Relaxed structures: P63/mmc Zr(0001) on P4/nmm SnO(001)

5 cells of Zr(0001) on 3 of SnO(001), with [1-100] along [110]; the film is strained by −0.4% and −4.2% in the plane and +1.5% along its normal. The learned potential PET-MAD placed the film on the substrate, for up to three pairs of terminations. DFT then relaxed up to 6 Å on each side of the interface, with the rest of the substrate held and the rest of the film rigid, and the same atoms of each slab alone.

The interface (O30Sn30Zr25), relaxed in r2SCAN+rVV10:
85
Lattice="3.7972 3.7972 0 -7.5945 3.7972 0 0 0 48" pbc="T T F"
Sn -3.802 1.901 6.771
Sn -0.005 1.901 6.771
Sn -3.802 5.698 6.771
O -0.006 0.003 7.933
O -1.905 1.902 7.934
O 1.893 1.902 7.934
O -3.803 3.801 7.933
O -0.006 3.801 7.933
O -1.905 5.699 7.934
Sn -5.7 3.8 9.086
Sn -1.903 3.8 9.086
Sn 1.894 3.8 9.086
Sn -3.797 1.899 11.677
Sn 0 1.899 11.677
Sn -3.797 5.696 11.677
O 0 0 12.829
O -1.899 1.899 12.829
O 1.899 1.899 12.829
O -3.797 3.797 12.829
O 0 3.797 12.829
O -1.899 5.696 12.829
Sn -5.696 3.797 13.981
Sn -1.899 3.797 13.981
Sn 1.899 3.797 13.981
Sn -3.797 1.899 16.448
Sn 0 1.899 16.448
Sn -3.797 5.696 16.448
O 0 0 17.6
O -1.899 1.899 17.6
O 1.899 1.899 17.6
O -3.797 3.797 17.6
O 0 3.797 17.6
O -1.899 5.696 17.6
Sn -5.696 3.797 18.751
Sn -1.899 3.797 18.751
Sn 1.899 3.797 18.751
Sn -3.797 1.899 21.219
Sn 0 1.899 21.219
Sn -3.797 5.696 21.219
O 0 0 22.37
O -1.899 1.899 22.37
O 1.899 1.899 22.37
O -3.797 3.797 22.37
O 0 3.797 22.37
O -1.899 5.696 22.37
Sn -5.696 3.797 23.522
Sn -1.899 3.797 23.522
Sn 1.899 3.797 23.522
Sn 0.026 1.929 26.02
Sn -3.808 5.682 26.018
Sn -0.005 5.686 26.023
O 1.902 1.914 27.14
O 0.03 3.804 27.144
O -1.889 1.929 27.214
O -7.575 3.799 27.199
O -3.834 3.795 27.18
O -1.898 5.659 27.174
Sn -5.701 3.767 28.338
Sn -1.928 3.8 28.346
Sn 1.93 3.823 28.302
Zr 0.962 2.867 30.913
Zr -4.344 4.403 30.949
Zr -3.595 7.436 30.945
Zr -2.059 2.101 30.958
Zr -1.291 5.151 30.953
Zr -0.378 1.508 33.512
Zr -5.708 3.031 33.503
Zr -2.658 3.78 33.501
Zr 0.388 4.537 33.485
Zr -4.95 6.073 33.482
Zr -2.093 2.121 36.152
Zr 0.945 2.881 36.152
Zr -4.371 4.4 36.152
Zr -1.333 5.159 36.152
Zr -3.612 7.437 36.152
Zr -0.372 1.569 38.791
Zr -5.688 3.087 38.791
Zr -2.65 3.847 38.791
Zr 0.388 4.606 38.791
Zr -4.928 6.125 38.791
Zr -2.075 2.168 41.242
Zr 0.963 2.927 41.242
Zr -4.354 4.446 41.242
Zr -1.316 5.206 41.242
Zr -3.594 7.484 41.242

The strained slab of P63/mmc Zr(0001) alone (Zr25), relaxed in r2SCAN+rVV10:
25
Lattice="3.7972 3.7972 0 -7.5945 3.7972 0 0 0 24" pbc="T T F"
Zr -2.097 2.061 6.84
Zr 0.944 2.823 6.847
Zr -4.381 4.34 6.842
Zr -1.335 5.104 6.848
Zr -3.616 7.373 6.844
Zr -0.419 1.439 9.313
Zr -5.735 2.96 9.319
Zr -2.698 3.716 9.312
Zr 0.343 4.478 9.319
Zr -4.974 5.995 9.318
Zr -2.075 2.103 12.005
Zr 0.962 2.862 12.005
Zr -4.354 4.381 12.005
Zr -1.316 5.14 12.005
Zr -3.594 7.419 12.005
Zr -0.354 1.55 14.644
Zr -5.67 3.069 14.644
Zr -2.633 3.828 14.644
Zr 0.405 4.588 14.644
Zr -4.911 6.107 14.644
Zr -2.058 2.149 17.095
Zr 0.98 2.909 17.095
Zr -4.336 4.428 17.095
Zr -1.298 5.187 17.095
Zr -3.577 7.466 17.095
